Relaxed structures: P42/mnm RuO2(110) on F-43m InAs(110)

4 cells of RuO2(110) on 3 of InAs(110), with [001] along [001]; the film is strained by +2.2% and −2.1% in the plane and +0.5% along its normal. The learned potential PET-MAD placed the film on the substrate, for up to three pairs of terminations. DFT then relaxed up to 6 Å on each side of the interface, with the rest of the substrate held and the rest of the film rigid, and the same atoms of each slab alone.

The interface (33 As, 33 In, 64 O and 32 Ru atoms), relaxed in r2SCAN+rVV10:
162
Lattice="0 6.0877 0 -12.914 0 0 0 0 50.4" pbc="T T F"
As -10.756 1.722 7.616
As -6.452 1.722 7.616
As -2.147 1.722 7.616
In -12.911 0.433 8.348
In -8.607 0.433 8.348
In -4.302 0.433 8.348
In -10.752 3.034 9.927
In -6.447 3.034 9.927
In -2.143 3.034 9.927
As -12.905 4.554 10.05
As -8.6 4.554 10.05
As -4.296 4.554 10.05
As -10.758 1.553 12.143
As -6.453 1.553 12.143
As -2.148 1.553 12.143
In -12.911 0.021 12.202
In -8.606 0.021 12.202
In -4.301 0.021 12.202
In -10.762 3.044 14.319
In -6.457 3.044 14.319
In -2.152 3.044 14.319
As -8.609 4.566 14.319
As -4.305 4.566 14.319
As 0 4.566 14.319
In -8.609 0 16.471
In -4.305 0 16.471
In 0 0 16.471
As -10.762 1.522 16.471
As -6.457 1.522 16.471
As -2.152 1.522 16.471
In -10.762 3.044 18.624
In -6.457 3.044 18.624
In -2.152 3.044 18.624
As -8.609 4.566 18.624
As -4.305 4.566 18.624
As 0 4.566 18.624
In -8.609 0 20.776
In -4.305 0 20.776
In 0 0 20.776
As -10.762 1.522 20.776
As -6.457 1.522 20.776
As -2.152 1.522 20.776
In -10.762 3.044 22.928
In -6.457 3.044 22.928
In -2.152 3.044 22.928
As -8.609 4.566 22.928
As -4.305 4.566 22.928
As 0 4.566 22.928
In -8.62 0.033 25.043
In -0.086 0.084 25.004
As -10.797 1.506 25.048
As -6.447 1.516 25.101
In -4.325 6.04 25.103
As -2.236 1.577 25.153
In -10.809 3.096 27.141
As -8.603 4.457 27.073
As -0.009 4.625 27.096
In -6.465 2.965 27.314
As -4.323 4.557 27.302
In -2.112 3.079 27.37
In -8.986 5.96 29.129
As -11.106 1.448 29.157
In -4.757 0.07 29.374
As -6.908 1.533 29.509
In -0.31 5.618 29.505
As -1.694 1.887 29.763
O -3.428 1.84 30.505
O -10.246 1.963 30.712
O -10.068 5.058 30.747
O -3.664 5.08 30.773
O -12.11 3.518 31.945
O -5.648 3.493 31.948
O -5.664 0.424 32.032
O -12.16 0.475 31.992
Ru -6.938 1.975 32.015
Ru -0.525 2.025 32.037
Ru -10.18 3.519 32.013
O -8.235 3.493 32.002
Ru -3.721 3.504 32.046
O -8.198 0.439 32.057
Ru -10.204 0.458 32.08
Ru -3.659 0.458 32.122
O -1.81 3.55 32.127
Ru -6.947 4.978 32.148
Ru -0.492 4.993 32.117
O -1.727 0.428 32.168
O -10.186 2.001 33.295
O -3.716 2 33.31
O -10.167 5.012 33.284
O -3.759 4.999 33.307
O -6.899 1.996 33.978
O -0.393 2.001 34
O -6.896 5.028 34.023
O -0.41 5.038 34.067
O -11.382 0.468 35.23
O -8.855 0.471 35.211
Ru -6.891 0.482 35.23
O -4.934 0.471 35.237
O -2.398 0.467 35.217
Ru -0.428 0.48 35.239
Ru -10.12 1.993 35.22
Ru -3.667 1.991 35.234
O -11.392 3.512 35.248
O -8.849 3.508 35.22
Ru -6.895 3.497 35.237
O -4.942 3.504 35.249
O -2.388 3.509 35.23
Ru -0.429 3.505 35.247
Ru -10.119 5.029 35.224
Ru -3.669 5.025 35.233
O -6.896 1.99 36.487
O -0.439 1.99 36.487
O -6.896 5.034 36.487
O -0.439 5.034 36.487
O -10.13 1.992 37.171
O -3.673 1.992 37.171
O -10.13 5.036 37.171
O -3.673 5.036 37.171
O -12.097 0.472 38.426
Ru -10.13 0.469 38.408
O -8.163 0.472 38.423
O -5.64 0.472 38.426
Ru -3.673 0.469 38.408
O -1.706 0.472 38.423
Ru -6.902 1.993 38.444
Ru -0.445 1.993 38.444
O -12.097 3.516 38.426
Ru -10.13 3.513 38.408
O -8.163 3.516 38.423
O -5.64 3.516 38.426
Ru -3.673 3.513 38.408
O -1.706 3.516 38.423
Ru -6.902 5.037 38.444
Ru -0.445 5.037 38.444
O -10.127 1.99 39.644
O -3.67 1.99 39.644
O -10.127 5.034 39.644
O -3.67 5.034 39.644
O -6.904 1.99 40.389
O -0.447 1.99 40.389
O -6.904 5.034 40.389
O -0.447 5.034 40.389
Ru -10.133 1.988 41.509
Ru -3.676 1.988 41.509
Ru -10.133 5.032 41.509
Ru -3.676 5.032 41.509
O -11.375 0.466 41.664
O -8.89 0.468 41.668
Ru -6.905 0.468 41.692
O -4.918 0.466 41.664
O -2.433 0.468 41.668
Ru -0.448 0.468 41.692
O -11.375 3.509 41.664
O -8.89 3.512 41.668
Ru -6.905 3.512 41.692
O -4.918 3.509 41.664
O -2.433 3.512 41.668
Ru -0.448 3.512 41.692
O -6.904 1.99 42.806
O -0.447 1.99 42.806
O -6.904 5.034 42.806
O -0.447 5.034 42.806

The strained slab of P42/mnm RuO2(110) alone (64 O and 32 Ru atoms), relaxed in r2SCAN+rVV10:
96
Lattice="0 6.0877 0 -12.914 0 0 0 0 25.6" pbc="T T F"
O -10.182 1.978 6.827
O -3.725 1.978 6.829
O -10.182 5.021 6.825
O -3.725 5.021 6.824
Ru -10.182 0.455 7.93
Ru -3.725 0.455 7.93
Ru -10.182 3.5 7.929
Ru -3.724 3.501 7.929
O -12.167 0.456 7.992
O -8.196 0.455 7.992
O -5.71 0.455 7.992
O -1.739 0.455 7.992
O -12.167 3.499 7.992
O -8.196 3.499 7.992
O -5.71 3.5 7.992
O -1.739 3.5 7.992
Ru -6.953 1.978 8.145
Ru -0.496 1.977 8.145
Ru -6.953 5.021 8.146
Ru -0.496 5.021 8.146
O -10.181 1.978 9.258
O -3.724 1.978 9.258
O -10.181 5.021 9.259
O -3.724 5.021 9.259
O -6.954 1.978 9.995
O -0.497 1.978 9.995
O -6.954 5.021 9.995
O -0.497 5.021 9.995
O -11.448 0.456 11.202
O -8.916 0.456 11.204
Ru -6.953 0.456 11.232
O -4.991 0.456 11.201
O -2.458 0.456 11.204
Ru -0.496 0.456 11.232
Ru -10.182 1.978 11.178
Ru -3.725 1.978 11.178
O -11.448 3.5 11.202
O -8.915 3.5 11.204
Ru -6.953 3.499 11.232
O -4.991 3.5 11.201
O -2.459 3.5 11.204
Ru -0.496 3.499 11.232
Ru -10.182 5.022 11.179
Ru -3.725 5.022 11.179
O -6.952 1.977 12.458
O -0.495 1.977 12.458
O -6.952 5.021 12.458
O -0.495 5.021 12.458
O -10.186 1.979 13.142
O -3.729 1.979 13.142
O -10.186 5.023 13.142
O -3.729 5.023 13.142
O -12.152 0.459 14.398
Ru -10.185 0.456 14.379
O -8.219 0.459 14.394
O -5.696 0.459 14.398
Ru -3.729 0.456 14.379
O -1.762 0.459 14.394
Ru -6.958 1.98 14.415
Ru -0.501 1.98 14.415
O -12.152 3.503 14.398
Ru -10.185 3.5 14.379
O -8.219 3.502 14.394
O -5.696 3.503 14.398
Ru -3.729 3.5 14.379
O -1.762 3.502 14.394
Ru -6.958 5.024 14.415
Ru -0.501 5.024 14.415
O -10.182 1.977 15.615
O -3.725 1.977 15.615
O -10.182 5.021 15.615
O -3.725 5.021 15.615
O -6.96 1.977 16.36
O -0.503 1.977 16.36
O -6.96 5.021 16.36
O -0.503 5.021 16.36
Ru -10.189 1.975 17.48
Ru -3.732 1.975 17.48
Ru -10.189 5.019 17.48
Ru -3.732 5.019 17.48
O -11.431 0.453 17.635
O -8.945 0.455 17.639
O -4.974 0.453 17.635
O -2.489 0.455 17.639
O -11.431 3.496 17.635
O -8.945 3.499 17.639
O -4.974 3.496 17.635
O -2.489 3.499 17.639
Ru -6.961 0.455 17.663
Ru -0.504 0.455 17.663
Ru -6.961 3.499 17.663
Ru -0.504 3.499 17.663
O -6.96 1.978 18.777
O -0.503 1.978 18.777
O -6.96 5.021 18.777
O -0.503 5.021 18.777
